Relaxed structures from a DFT study of CH3OH adsorbed on Al/Co-terminated CoAl(110)

They can include metastable forms and reference structures, such as a clean host or a free molecule. Learned potentials proposed many of the starting structures, and made any amorphous part.

A slab (Al32CCo32H4O), relaxed in rev-vdW-DF2 with the first 32 atoms held:
70
Lattice="9.8332 0 0 -3.2777 9.2708 0 0 0 22.5" pbc="T T F"
Al 0 0 6
Co 2.458 0 6
Al 4.917 0 6
Co 7.375 0 6
Co -0.819 2.318 6
Al 1.639 2.318 6
Co 4.097 2.318 6
Al 6.555 2.318 6
Al -1.639 4.635 6
Co 0.819 4.635 6
Al 3.278 4.635 6
Co 5.736 4.635 6
Co -2.458 6.953 6
Al 0 6.953 6
Co 2.458 6.953 6
Al 4.917 6.953 6
Co 0.819 1.159 8.007
Al 3.278 1.159 8.007
Co 5.736 1.159 8.007
Al 8.194 1.159 8.007
Al 0 3.477 8.007
Co 2.458 3.477 8.007
Al 4.917 3.477 8.007
Co 7.375 3.477 8.007
Co -0.819 5.794 8.007
Al 1.639 5.794 8.007
Co 4.097 5.794 8.007
Al 6.555 5.794 8.007
Al -1.639 8.112 8.007
Co 0.819 8.112 8.007
Al 3.278 8.112 8.007
Co 5.736 8.112 8.007
Al 4.917 -0.001 10.017
Co 7.372 0.003 9.997
Al 1.638 2.317 10.047
Co 4.079 2.329 10.005
Al 6.554 2.318 10.016
Co 9.011 2.313 9.989
Al -1.639 4.635 10.015
Co 0.836 4.624 10.009
Al 3.276 4.635 10.048
Co 5.736 4.641 9.99
Co -2.454 6.951 9.996
Al 0.002 6.953 10.016
Co 2.463 6.955 9.992
Al 4.921 6.96 10.016
Co -0.822 9.267 9.989
Al 6.552 9.266 10.014
Co 0.799 1.128 11.944
Co 5.73 1.165 11.938
Co 7.37 3.478 11.941
Co -0.808 5.789 11.935
Co 4.12 5.825 11.942
Co 0.824 8.106 11.944
Co 5.74 8.116 11.947
Al 3.279 1.12 12.081
Al -0.036 3.464 12.082
Co 2.462 3.466 12.079
Al 4.941 3.487 12.078
Al 1.644 5.819 12.096
Al 6.571 5.802 12.144
Al 3.282 8.127 12.147
Al 8.185 1.156 12.152
Al -1.637 8.101 12.151
O 2.23 3.41 14.178
H 1.86 2.515 14.325
H 3.617 4.709 14.936
H 4.115 2.987 15.026
C 3.273 3.688 15.142
H 2.856 3.624 16.157

A slab (Al32CCo32H4O), relaxed in rev-vdW-DF2 with the first 32 atoms held:
70
Lattice="9.8332 0 0 -3.2777 9.2708 0 0 0 22.5" pbc="T T F"
Al 0 0 6
Co 2.458 0 6
Al 4.917 0 6
Co 7.375 0 6
Co -0.819 2.318 6
Al 1.639 2.318 6
Co 4.097 2.318 6
Al 6.555 2.318 6
Al -1.639 4.635 6
Co 0.819 4.635 6
Al 3.278 4.635 6
Co 5.736 4.635 6
Co -2.458 6.953 6
Al 0 6.953 6
Co 2.458 6.953 6
Al 4.917 6.953 6
Co 0.819 1.159 8.007
Al 3.278 1.159 8.007
Co 5.736 1.159 8.007
Al 8.194 1.159 8.007
Al 0 3.477 8.007
Co 2.458 3.477 8.007
Al 4.917 3.477 8.007
Co 7.375 3.477 8.007
Co -0.819 5.794 8.007
Al 1.639 5.794 8.007
Co 4.097 5.794 8.007
Al 6.555 5.794 8.007
Al -1.639 8.112 8.007
Co 0.819 8.112 8.007
Al 3.278 8.112 8.007
Co 5.736 8.112 8.007
Co 7.381 0.009 10.015
Al 9.832 -0.001 10.018
Al 1.639 2.32 10.012
Co 4.095 2.319 9.994
Al 6.556 2.318 10.018
Co 9.009 2.31 10.017
Al -1.637 4.635 10.014
Co 0.821 4.636 10
Al 3.279 4.636 10.02
Co 5.735 4.638 9.995
Co -2.455 6.95 9.994
Al 0 6.953 10.019
Co 2.457 6.951 9.999
Al 4.915 6.952 10.011
Co -0.817 9.269 9.995
Al 1.639 9.269 10.013
Co 0.825 1.161 11.924
Co 5.735 1.155 11.928
Co 2.459 3.473 11.94
Co 7.378 3.479 11.93
Co -0.82 5.794 11.941
Co 4.103 5.797 11.942
Co 0.817 8.114 11.941
Co 5.733 8.104 11.925
Al 3.279 1.158 12.136
Al 0 3.478 12.138
Al 4.921 3.475 12.131
Al 1.641 5.794 12.14
Al 6.558 5.796 12.143
Al -1.646 8.113 12.139
Al 3.277 8.11 12.124
Al 8.19 1.168 12.332
O 8.401 0.994 14.376
H 8.882 0.143 14.485
H 6.848 2.085 15.143
H 6.562 0.316 15.16
C 7.307 1.108 15.329
H 7.712 1.06 16.347

A slab (Al32CCo32H4O), relaxed in rev-vdW-DF2 with the first 32 atoms held:
70
Lattice="9.8332 0 0 -3.2777 9.2708 0 0 0 22.5" pbc="T T F"
Al 0 0 6
Co 2.458 0 6
Al 4.917 0 6
Co 7.375 0 6
Co -0.819 2.318 6
Al 1.639 2.318 6
Co 4.097 2.318 6
Al 6.555 2.318 6
Al -1.639 4.635 6
Co 0.819 4.635 6
Al 3.278 4.635 6
Co 5.736 4.635 6
Co -2.458 6.953 6
Al 0 6.953 6
Co 2.458 6.953 6
Al 4.917 6.953 6
Co 0.819 1.159 8.007
Al 3.278 1.159 8.007
Co 5.736 1.159 8.007
Al 8.194 1.159 8.007
Al 0 3.477 8.007
Co 2.458 3.477 8.007
Al 4.917 3.477 8.007
Co 7.375 3.477 8.007
Co -0.819 5.794 8.007
Al 1.639 5.794 8.007
Co 4.097 5.794 8.007
Al 6.555 5.794 8.007
Al -1.639 8.112 8.007
Co 0.819 8.112 8.007
Al 3.278 8.112 8.007
Co 5.736 8.112 8.007
Al 0.002 0.001 10.011
Co 2.459 0.002 9.999
Al 4.917 0 10.019
Co 7.372 0.003 9.994
Co -0.818 2.315 9.995
Al 1.638 2.317 10.02
Co 4.096 2.317 10
Al 6.553 2.318 10.014
Al -1.639 4.635 10.018
Co 0.822 4.634 9.994
Al 3.278 4.633 10.012
Co 5.741 4.643 10.017
Co 7.369 6.944 10.015
Al 0 6.955 10.013
Co 2.456 6.955 9.995
Al 4.918 6.954 10.018
Co 0.814 1.156 11.942
Co 5.737 1.159 11.941
Co 2.458 3.479 11.94
Co 7.372 3.474 11.93
Co -0.817 5.798 11.928
Co 4.092 5.792 11.924
Co 0.822 8.11 11.941
Co 5.739 8.12 11.925
Al 3.276 1.159 12.14
Al 8.192 1.157 12.143
Al -0.004 3.478 12.131
Al 4.917 3.474 12.138
Al 1.638 5.795 12.136
Al -1.637 8.114 12.124
Al 3.285 8.111 12.139
Al 6.561 5.785 12.332
O 6.357 5.959 14.377
H 5.891 6.817 14.491
H 7.89 4.836 15.138
H -1.621 6.598 15.155
C 7.452 5.822 15.326
H 7.051 5.877 16.346

A slab (Al32CCo32H4O), relaxed in rev-vdW-DF2 with the first 32 atoms held:
70
Lattice="9.8332 0 0 -3.2777 9.2708 0 0 0 22.5" pbc="T T F"
Al 0 0 6
Co 2.458 0 6
Al 4.917 0 6
Co 7.375 0 6
Co -0.819 2.318 6
Al 1.639 2.318 6
Co 4.097 2.318 6
Al 6.555 2.318 6
Al -1.639 4.635 6
Co 0.819 4.635 6
Al 3.278 4.635 6
Co 5.736 4.635 6
Co -2.458 6.953 6
Al 0 6.953 6
Co 2.458 6.953 6
Al 4.917 6.953 6
Co 0.819 1.159 8.007
Al 3.278 1.159 8.007
Co 5.736 1.159 8.007
Al 8.194 1.159 8.007
Al 0 3.477 8.007
Co 2.458 3.477 8.007
Al 4.917 3.477 8.007
Co 7.375 3.477 8.007
Co -0.819 5.794 8.007
Al 1.639 5.794 8.007
Co 4.097 5.794 8.007
Al 6.555 5.794 8.007
Al -1.639 8.112 8.007
Co 0.819 8.112 8.007
Al 3.278 8.112 8.007
Co 5.736 8.112 8.007
Al 0 0 10.047
Co 2.442 0.012 10.009
Al 4.915 0.002 10.016
Co -0.803 2.305 10.005
Al 1.639 2.317 10.048
Co 4.097 2.323 9.992
Al 6.554 2.318 10.017
Al -1.638 4.635 10.015
Co 0.825 4.638 9.99
Al 3.282 4.642 10.016
Co 5.74 4.634 9.997
Al 4.913 6.949 10.015
Co 7.371 6.949 9.989
Al 0 6.953 10.016
Co 2.455 6.957 9.996
Co 4.094 9.267 9.989
Co 5.729 1.161 11.944
Co 2.48 3.509 11.942
Co 7.382 3.474 11.938
Co -0.818 5.79 11.942
Co 4.099 5.799 11.947
Co 0.811 8.121 11.935
Co 5.714 8.083 11.944
Al 8.157 1.147 12.081
Co 0.807 1.159 12.078
Al 3.299 1.173 12.096
Al 0.002 3.503 12.079
Al 4.93 3.486 12.146
Al 1.64 5.812 12.144
Al -1.639 8.074 12.083
Al 6.555 5.785 12.152
Al 3.266 8.11 12.151
O 0.83 0.921 14.178
H 0.105 0.279 14.325
H 1.607 2.653 14.942
H -0.184 2.563 15.03
C 0.753 1.995 15.145
H 0.828 1.576 16.159

A slab (Al32CCo32H4O), relaxed in rev-vdW-DF2 with the first 32 atoms held:
70
Lattice="9.8332 0 0 -3.2777 9.2708 0 0 0 22.5" pbc="T T F"
Al 0 0 6
Co 2.458 0 6
Al 4.917 0 6
Co 7.375 0 6
Co -0.819 2.318 6
Al 1.639 2.318 6
Co 4.097 2.318 6
Al 6.555 2.318 6
Al -1.639 4.635 6
Co 0.819 4.635 6
Al 3.278 4.635 6
Co 5.736 4.635 6
Co -2.458 6.953 6
Al 0 6.953 6
Co 2.458 6.953 6
Al 4.917 6.953 6
Co 0.819 1.159 8.007
Al 3.278 1.159 8.007
Co 5.736 1.159 8.007
Al 8.194 1.159 8.007
Al 0 3.477 8.007
Co 2.458 3.477 8.007
Al 4.917 3.477 8.007
Co 7.375 3.477 8.007
Co -0.819 5.794 8.007
Al 1.639 5.794 8.007
Co 4.097 5.794 8.007
Al 6.555 5.794 8.007
Al -1.639 8.112 8.007
Co 0.819 8.112 8.007
Al 3.278 8.112 8.007
Co 5.736 8.112 8.007
Al 0.002 0.001 10.011
Co 2.459 0.002 9.999
Al 4.917 0 10.019
Co 7.372 0.003 9.994
Co -0.818 2.316 9.995
Al 1.638 2.318 10.02
Co 4.096 2.318 10
Al 6.553 2.319 10.014
Al -1.639 4.635 10.018
Co 0.822 4.634 9.994
Al 3.278 4.634 10.012
Co 5.741 4.643 10.017
Co 7.369 6.944 10.015
Al -0.001 6.955 10.013
Co 2.456 6.955 9.995
Al 4.917 6.954 10.018
Co 0.814 1.157 11.942
Co 5.737 1.159 11.941
Co 2.458 3.48 11.94
Co 7.371 3.474 11.93
Co -0.818 5.798 11.928
Co 4.091 5.792 11.924
Co 0.821 8.11 11.941
Co 5.739 8.12 11.925
Al 3.276 1.159 12.14
Al 8.192 1.157 12.142
Al -0.005 3.479 12.131
Al 4.917 3.475 12.138
Al 1.638 5.796 12.136
Al -1.638 8.114 12.124
Al 3.285 8.111 12.139
Al 6.56 5.785 12.333
O 6.351 5.963 14.377
H 5.864 6.811 14.483
H 7.913 4.888 15.146
H -1.647 6.658 15.154
C 7.448 5.862 15.328
H 7.044 5.912 16.347
